Relaxed structures: Pm-3m Na3OCl(100) on P-4m2 InGaSb2(100) [zincblende (110)]

3 cells of Na3OCl(100) on 2 of InGaSb2(100), with [010] along [010]; the film is strained by +0.3% and −3.9% in the plane and +0.9% along its normal. The learned potential PET-MAD placed the film on the substrate, for up to three pairs of terminations. DFT then relaxed up to 6 Å on each side of the interface, with the rest of the substrate held and the rest of the film rigid, and the same atoms of each slab alone.

The interface (15 Cl, 10 Ga, 10 In, 45 Na, 15 O and 20 Sb atoms), relaxed in r2SCAN+rVV10:
115
Lattice="4.4447 0 0 0 12.7764 0 0 0 56" pbc="T T F"
Sb 2.215 4.46 6.502
Sb 2.215 10.848 6.502
In 4.438 5.939 7.253
In 4.438 12.327 7.253
Sb 0.003 1.752 8.944
Ga 2.228 3.246 8.884
Sb 0.003 8.14 8.944
Ga 2.228 9.634 8.884
In 0 0 11.162
Sb 2.222 4.681 11.162
In 0 6.388 11.162
Sb 2.222 11.069 11.162
Sb 0 1.708 13.384
Ga 2.222 3.194 13.384
Sb 0 8.096 13.384
Ga 2.222 9.582 13.384
In 0 0 15.606
Sb 2.222 4.681 15.606
In 0 6.388 15.606
Sb 2.222 11.069 15.606
Sb 0 1.708 17.829
Ga 2.222 3.194 17.829
Sb 0 8.096 17.829
Ga 2.222 9.582 17.829
In 0 0 20.051
Sb 2.222 4.681 20.051
In 0 6.388 20.051
Sb 2.222 11.069 20.051
Sb 4.442 1.768 22.247
Ga 2.221 9.532 22.22
Ga 2.22 3.245 22.303
Sb 4.443 8.051 22.293
Sb 2.219 11.096 24.345
In 4.441 0.024 24.406
Sb 2.22 4.635 24.605
In 4.443 6.391 24.568
Ga 2.218 9.612 26.542
Sb 4.441 1.451 26.821
Ga 2.218 2.979 26.8
Sb 4.44 8.088 26.824
Na 4.442 11.165 27.583
Na 2.215 5.998 27.861
O 2.22 10.799 28.012
O 2.215 3.807 28.421
Na 2.223 0.203 28.559
Na 4.437 3.862 28.999
Na 2.219 9.076 29.456
O 2.215 6.972 29.779
Na 4.437 7.092 29.827
Cl 4.432 9.451 31.547
Cl 4.391 0.537 31.589
Na 2.209 2.616 31.66
Na 2.207 11.189 31.736
Na 2.211 6.376 31.768
Cl 4.432 4.539 31.868
Na 2.203 0.422 33.954
O 2.203 2.552 33.954
Na 4.426 2.552 33.954
Na 2.203 4.681 33.954
O 2.203 6.81 33.954
Na 4.426 6.81 33.954
Na 2.203 8.94 33.954
O 2.203 11.069 33.954
Na 4.426 11.069 33.954
Cl 4.426 0.422 36.191
Na 2.203 2.552 36.191
Cl 4.426 4.681 36.191
Na 2.203 6.81 36.191
Cl 4.426 8.94 36.191
Na 2.203 11.069 36.191
Na 2.203 0.422 38.429
O 2.203 2.552 38.429
Na 4.426 2.552 38.429
Na 2.203 4.681 38.429
O 2.203 6.81 38.429
Na 4.426 6.81 38.429
Na 2.203 8.94 38.429
O 2.203 11.069 38.429
Na 4.426 11.069 38.429
Cl 4.426 0.422 40.666
Na 2.203 2.552 40.666
Cl 4.426 4.681 40.666
Na 2.203 6.81 40.666
Cl 4.426 8.94 40.666
Na 2.203 11.069 40.666
Na 2.203 0.422 42.904
O 2.203 2.552 42.904
Na 4.426 2.552 42.904
Na 2.203 4.681 42.904
O 2.203 6.81 42.904
Na 4.426 6.81 42.904
Na 2.203 8.94 42.904
O 2.203 11.069 42.904
Na 4.426 11.069 42.904
Cl 4.421 0.427 45.132
Na 2.197 2.545 45.132
Cl 4.421 4.686 45.132
Na 2.197 6.804 45.132
Cl 4.421 8.945 45.132
Na 2.197 11.063 45.132
Na 2.191 0.424 47.347
Na 2.191 4.683 47.347
Na 2.191 8.941 47.347
O 2.204 2.553 47.366
Na 4.425 2.557 47.359
O 2.204 6.811 47.366
Na 4.425 6.816 47.359
O 2.204 11.07 47.366
Na 4.425 11.075 47.359
Cl 4.418 0.423 49.471
Cl 4.418 4.682 49.471
Cl 4.418 8.941 49.471
Na 2.203 2.552 49.561
Na 2.203 6.811 49.561
Na 2.203 11.07 49.561

The strained slab of Pm-3m Na3OCl(100) alone (15 Cl, 45 Na and 15 O atoms), relaxed in r2SCAN+rVV10:
75
Lattice="4.4447 0 0 0 12.7764 0 0 0 34.56" pbc="T T F"
Na 2.219 4.668 6.953
Na 2.212 0.441 7.258
Na 2.205 8.909 7.343
O 2.208 2.589 7.523
O 2.211 6.747 7.53
O 2.207 11.069 7.531
Na 4.432 11.062 7.646
Na 4.436 6.752 7.732
Na 4.434 2.585 7.753
Cl 4.422 0.434 9.743
Cl 4.425 8.923 9.718
Na 2.21 2.611 9.764
Na 2.213 6.703 9.764
Na 2.21 11.081 9.762
Cl 4.424 4.667 9.86
Na 2.21 0.417 12
O 2.21 2.546 12
Na 4.432 2.546 12
Na 2.21 4.676 12
O 2.21 6.805 12
Na 4.432 6.805 12
Na 2.21 8.935 12
O 2.21 11.064 12
Na 4.432 11.064 12
Cl 4.432 0.417 14.238
Na 2.21 2.546 14.238
Cl 4.432 4.676 14.238
Na 2.21 6.805 14.238
Cl 4.432 8.935 14.238
Na 2.21 11.064 14.238
Na 2.21 0.417 16.475
O 2.21 2.546 16.475
Na 4.432 2.546 16.475
Na 2.21 4.676 16.475
O 2.21 6.805 16.475
Na 4.432 6.805 16.475
Na 2.21 8.935 16.475
O 2.21 11.064 16.475
Na 4.432 11.064 16.475
Cl 4.432 0.417 18.713
Na 2.21 2.546 18.713
Cl 4.432 4.676 18.713
Na 2.21 6.805 18.713
Cl 4.432 8.935 18.713
Na 2.21 11.064 18.713
Na 2.21 0.417 20.95
O 2.21 2.546 20.95
Na 4.432 2.546 20.95
Na 2.21 4.676 20.95
O 2.21 6.805 20.95
Na 4.432 6.805 20.95
Na 2.21 8.935 20.95
O 2.21 11.064 20.95
Na 4.432 11.064 20.95
Cl 4.427 0.422 23.178
Na 2.204 2.54 23.178
Cl 4.427 4.681 23.178
Na 2.204 6.799 23.178
Cl 4.427 8.94 23.178
Na 2.204 11.058 23.178
Na 2.197 0.419 25.394
O 2.21 2.547 25.412
Na 4.431 2.552 25.405
Na 2.197 4.677 25.394
O 2.21 6.806 25.412
Na 4.431 6.811 25.405
Na 2.197 8.936 25.394
O 2.21 11.065 25.412
Na 4.431 11.07 25.405
Cl 4.425 0.418 27.517
Cl 4.425 4.677 27.517
Cl 4.425 8.936 27.517
Na 2.209 2.547 27.607
Na 2.209 6.806 27.607
Na 2.209 11.065 27.607

The interface (15 Cl, 10 Ga, 10 In, 45 Na, 15 O and 20 Sb atoms), relaxed in r2SCAN+rVV10:
115
Lattice="4.4447 0 0 0 12.7764 0 0 0 56" pbc="T T F"
Sb 4.442 1.559 6.605
Sb 4.442 7.947 6.605
Ga 2.219 2.757 7.466
Ga 2.219 9.146 7.466
In 0.003 0.079 9.038
In 0.003 6.468 9.038
Sb 2.222 4.736 9.198
Sb 2.222 11.124 9.198
Sb 0 1.708 11.366
Ga 2.222 3.194 11.366
Sb 0 8.096 11.366
Ga 2.222 9.582 11.366
In 0 0 13.588
Sb 2.222 4.681 13.588
In 0 6.388 13.588
Sb 2.222 11.069 13.588
Sb 0 1.708 15.81
Ga 2.222 3.194 15.81
Sb 0 8.096 15.81
Ga 2.222 9.582 15.81
In 0 0 18.033
Sb 2.222 4.681 18.033
In 0 6.388 18.033
Sb 2.222 11.069 18.033
Sb 0 1.708 20.255
Ga 2.222 3.194 20.255
Sb 0 8.096 20.255
Ga 2.222 9.582 20.255
Sb 2.221 11.184 22.376
In 4.443 0.091 22.545
Sb 2.222 4.606 22.488
In 4.444 6.305 22.453
Ga 2.22 9.605 24.448
Sb 4.442 8.166 24.521
Ga 2.221 3.281 24.825
Sb 4.443 1.649 24.933
Sb 2.221 10.61 26.831
Sb 2.223 4.98 26.929
In 0.001 6.757 26.916
In 4.443 12.292 27.056
Na 0.001 2.917 27.613
O 0 7.567 28.899
Na 2.222 7.776 29.05
Na 4.444 9.92 29.03
O 4.443 12.279 29.172
Na 2.22 12.759 29.376
O 0.002 3.254 29.673
Na 2.224 3.286 29.734
Na 0 5.395 29.661
Cl 2.22 9.713 31.358
Cl 2.223 5.79 31.505
Na 0.001 7.69 31.538
Na 4.443 12.004 31.492
Na 4.444 2.846 31.709
Cl 2.222 1.119 31.908
Na 0 1.188 33.844
O 0 3.318 33.844
Na 2.222 3.318 33.844
Na 0 5.447 33.844
O 0 7.576 33.844
Na 2.222 7.576 33.844
Na 0 9.706 33.844
O 0 11.835 33.844
Na 2.222 11.835 33.844
Cl 2.222 1.188 36.081
Na 0 3.318 36.081
Cl 2.222 5.447 36.081
Na 0 7.576 36.081
Cl 2.222 9.706 36.081
Na 0 11.835 36.081
Na 0 1.188 38.319
O 0 3.318 38.319
Na 2.222 3.318 38.319
Na 0 5.447 38.319
O 0 7.576 38.319
Na 2.222 7.576 38.319
Na 0 9.706 38.319
O 0 11.835 38.319
Na 2.222 11.835 38.319
Cl 2.222 1.188 40.556
Na 0 3.318 40.556
Cl 2.222 5.447 40.556
Na 0 7.576 40.556
Cl 2.222 9.706 40.556
Na 0 11.835 40.556
Na 0 1.188 42.794
O 0 3.318 42.794
Na 2.222 3.318 42.794
Na 0 5.447 42.794
O 0 7.576 42.794
Na 2.222 7.576 42.794
Na 0 9.706 42.794
O 0 11.835 42.794
Na 2.222 11.835 42.794
Cl 2.218 1.193 45.021
Na 4.439 3.311 45.022
Cl 2.218 5.452 45.021
Na 4.439 7.57 45.022
Cl 2.218 9.711 45.021
Na 4.439 11.829 45.022
Na 4.432 1.19 47.237
Na 2.222 3.323 47.249
Na 4.432 5.449 47.237
Na 2.222 7.582 47.249
Na 4.432 9.707 47.237
Na 2.222 11.841 47.249
O 0 3.319 47.256
O 0 7.577 47.256
O 0 11.836 47.256
Cl 2.215 1.189 49.361
Cl 2.215 5.448 49.361
Cl 2.215 9.707 49.361
Na 4.444 3.318 49.451
Na 4.444 7.577 49.451
Na 4.444 11.836 49.451

The interface (15 Cl, 10 Ga, 10 In, 45 Na, 15 O and 20 Sb atoms), relaxed in r2SCAN+rVV10:
115
Lattice="4.4447 0 0 0 12.7764 0 0 0 57.6" pbc="T T F"
Sb 4.442 1.559 6.988
Sb 4.442 7.947 6.988
Ga 2.219 2.757 7.849
Ga 2.219 9.146 7.849
In 0.003 0.079 9.421
In 0.003 6.468 9.421
Sb 2.222 4.736 9.581
Sb 2.222 11.124 9.581
Sb 0 1.708 11.749
Ga 2.222 3.194 11.749
Sb 0 8.096 11.749
Ga 2.222 9.582 11.749
In 0 0 13.971
Sb 2.222 4.681 13.971
In 0 6.388 13.971
Sb 2.222 11.069 13.971
Sb 0 1.708 16.193
Ga 2.222 3.194 16.193
Sb 0 8.096 16.193
Ga 2.222 9.582 16.193
In 0 0 18.416
Sb 2.222 4.681 18.416
In 0 6.388 18.416
Sb 2.222 11.069 18.416
Sb 0 1.708 20.638
Ga 2.222 3.194 20.638
Sb 0 8.096 20.638
Ga 2.222 9.582 20.638
Sb 2.22 4.683 22.846
Sb 2.22 11.098 22.839
In 4.442 0.042 22.91
In 4.443 6.391 22.87
Ga 2.219 3.256 25.093
Sb 4.441 8.147 25.077
Ga 2.219 9.637 25.058
Sb 4.441 1.754 25.173
In 4.441 6.109 26.96
In 4.441 12.49 27.104
Sb 2.219 4.504 27.444
Sb 2.219 10.871 27.371
Cl 4.441 0.456 29.737
Cl 4.44 7.821 29.893
Na 2.218 2.345 30.053
Na 2.217 9.514 30.105
Na 2.217 6.021 30.278
Cl 4.44 4.083 30.629
Na 2.218 12.508 31.55
O 2.217 10.385 32.209
O 2.218 1.784 32.32
Na 4.44 1.859 32.348
Na 4.44 6.153 32.405
Na 4.44 10.473 32.435
Na 2.217 3.973 32.541
O 2.217 6.17 32.495
Na 2.217 8.282 32.819
Na 2.218 1.656 34.565
Cl 4.439 8.368 34.626
Na 2.218 10.645 34.573
Cl 4.44 3.986 34.698
Na 2.218 6 34.676
Cl 4.44 12.463 34.716
O 2.217 1.862 36.859
Na 4.44 1.862 36.859
Na 2.217 3.991 36.859
O 2.217 6.121 36.859
Na 4.44 6.121 36.859
Na 2.217 8.25 36.859
O 2.217 10.38 36.859
Na 4.44 10.38 36.859
Na 2.217 12.509 36.859
Na 2.217 1.862 39.096
Cl 4.44 3.991 39.096
Na 2.217 6.121 39.096
Cl 4.44 8.25 39.096
Na 2.217 10.38 39.096
Cl 4.44 12.509 39.096
O 2.217 1.862 41.334
Na 4.44 1.862 41.334
Na 2.217 3.991 41.334
O 2.217 6.121 41.334
Na 4.44 6.121 41.334
Na 2.217 8.25 41.334
O 2.217 10.38 41.334
Na 4.44 10.38 41.334
Na 2.217 12.509 41.334
Na 2.217 1.862 43.571
Cl 4.44 3.991 43.571
Na 2.217 6.121 43.571
Cl 4.44 8.25 43.571
Na 2.217 10.38 43.571
Cl 4.44 12.509 43.571
O 2.217 1.862 45.809
Na 4.44 1.862 45.809
Na 2.217 3.991 45.809
O 2.217 6.121 45.809
Na 4.44 6.121 45.809
Na 2.217 8.25 45.809
O 2.217 10.38 45.809
Na 4.44 10.38 45.809
Na 2.217 12.509 45.809
Na 2.224 1.853 48.046
Cl 4.428 3.998 48.034
Na 2.224 6.112 48.046
Cl 4.428 8.257 48.034
Na 2.224 10.371 48.046
Cl 4.428 12.516 48.034
Na 0.001 1.861 50.089
Na 0.001 6.12 50.089
Na 0.001 10.378 50.089
O 2.222 1.868 50.286
O 2.222 6.126 50.286
O 2.222 10.385 50.286
Na 2.225 3.996 50.643
Na 2.225 8.255 50.643
Na 2.225 12.514 50.643

The strained slab of Pm-3m Na3OCl(100) alone (15 Cl, 45 Na and 15 O atoms), relaxed in r2SCAN+rVV10:
75
Lattice="4.4447 0 0 0 12.7764 0 0 0 33.6" pbc="T T F"
Na 2.218 1.872 6.58
Na 2.218 6.131 6.58
Na 2.218 10.39 6.58
Cl 4.434 4.005 6.671
Cl 4.434 8.264 6.671
Cl 4.434 12.522 6.671
O 2.218 1.873 8.773
Na 4.441 1.871 8.784
Na 2.216 4.003 8.791
O 2.218 6.132 8.773
Na 4.441 6.13 8.784
Na 2.216 8.262 8.791
O 2.218 10.391 8.773
Na 4.441 10.389 8.784
Na 2.216 12.52 8.791
Na 2.219 1.87 11.008
Cl 4.435 4.006 11.008
Na 2.219 6.129 11.008
Cl 4.435 8.265 11.008
Na 2.219 10.388 11.008
Cl 4.435 12.524 11.008
O 2.22 1.873 13.236
Na 4.442 1.873 13.236
Na 2.22 4.002 13.236
O 2.22 6.132 13.236
Na 4.442 6.132 13.236
Na 2.22 8.261 13.236
O 2.22 10.39 13.236
Na 4.442 10.39 13.236
Na 2.22 12.52 13.236
Na 2.22 1.873 15.473
Cl 4.442 4.002 15.473
Na 2.22 6.132 15.473
Cl 4.442 8.261 15.473
Na 2.22 10.39 15.473
Cl 4.442 12.52 15.473
O 2.22 1.873 17.71
Na 4.442 1.873 17.71
Na 2.22 4.002 17.71
O 2.22 6.132 17.71
Na 4.442 6.132 17.71
Na 2.22 8.261 17.71
O 2.22 10.39 17.71
Na 4.442 10.39 17.71
Na 2.22 12.52 17.71
Na 2.22 1.873 19.948
Cl 4.442 4.002 19.948
Na 2.22 6.132 19.948
Cl 4.442 8.261 19.948
Na 2.22 10.39 19.948
Cl 4.442 12.52 19.948
O 2.22 1.873 22.185
Na 4.442 1.873 22.185
Na 2.22 4.002 22.185
O 2.22 6.132 22.185
Na 4.442 6.132 22.185
Na 2.22 8.261 22.185
O 2.22 10.39 22.185
Na 4.442 10.39 22.185
Na 2.22 12.52 22.185
Na 2.227 1.864 24.423
Cl 4.43 4.009 24.411
Na 2.227 6.123 24.423
Cl 4.43 8.268 24.411
Na 2.227 10.382 24.423
Cl 4.43 12.527 24.411
Na 0.004 1.872 26.466
Na 0.004 6.13 26.466
Na 0.004 10.389 26.466
O 2.224 1.879 26.663
O 2.224 6.137 26.663
O 2.224 10.396 26.663
Na 2.228 4.007 27.02
Na 2.228 8.266 27.02
Na 2.228 12.525 27.02
